BaInSiH (P3m1)

This crystal was built from BaInGeH (P3m1; itself a constructed crystal) by replacing Ge by Si.

HSE06: hybrid DFT (VASP), gave the structure
r2SCAN: meta-GGA DFT (VASP), relaxed for itself
PBEsol+SOC: plane-wave DFT (GPAW), at the HSE06 geometry

Computing times, on virtual CPUs of a shared Intel Xeon server
Method | k-points | One run
HSE06 (VASP) | 5×5×4 | not given
r2SCAN (VASP) | 7×7×5 | not given
PBEsol+SOC (GPAW) | 7×7×5 | 30 s on 2 CPUs
SCAN (GPAW) | 7×7×5 | 71 s on 2 CPUs
mTASK (VASP) | 7×7×5 | not given
DD-RSH-CAM (VASP) | 4×4×3 | not given
RPA@r2SCAN (VASP) | n/a | not given
One run is the wall time to compute the 4-atom cell from scratch, at fixed geometry with those k-points, plus any analysis of its bands, orbitals and charges, which differs between methods. One run of DD-RSH-CAM (VASP) leaves out the run for its permittivity. Semilocal runs correct the energies, forces and stresses of HSE06 (VASP) for a coarse k-mesh, and a single run's time leaves them out. The RPA's time for a cell covers about twenty starts of its program, on the primitive cell and several k-meshes, which count as one run.

Property | HSE06 | r2SCAN | PBEsol+SOC
Band gap (eV) | 0.98 | 0.80 | 0.47
Formation energy (eV/atom) | −0.413 | −0.470 | n/a
Volume per atom (Å³) | 23.27 | 23.39 | n/a
Harmonic-mean electron mass (m_e) | n/a | 0.306 | 0.307
Harmonic-mean hole mass (m_e) | n/a | 0.13 | 0.13

In HSE06 the gap is indirect. In VASP, PBEsol gives a harmonic-mean hole mass of 0.58 m_e (while in Quantum ESPRESSO it gives 0.51 m_e). Local-orbital vdW-DF-C09 in the program SIESTA disagrees on the harmonic-mean hole mass, giving 1.19 m_e. PBEsol in the program Quantum ESPRESSO disagrees on the harmonic-mean hole mass, giving 0.51 m_e.

At 0 K, PBEsol in the program Quantum ESPRESSO finds no imaginary vibration at the zone centre. The RPA's numerical error is about 5 meV per atom in a crystal with a clear gap and 15 in one without, or at times three times that, so it doesn't resolve smaller differences. In RPA@r2SCAN (VASP), at the HSE06 geometry, this crystal's formation energy from the elements is −0.411 eV/atom.

The crystal is trigonal, P3m1 (No. 156), with a = 4.492 Å, c = 5.328 Å. Its sites are H 1b (1/3, 2/3, 0.106); Si 1c (2/3, 1/3, 0.576); In 1b (1/3, 2/3, 0.474); Ba 1a (0, 0, 0.006). Ba has 3 H at 2.65 Å; In has 1 H at 1.96 and 3 Si at 2.65 Å.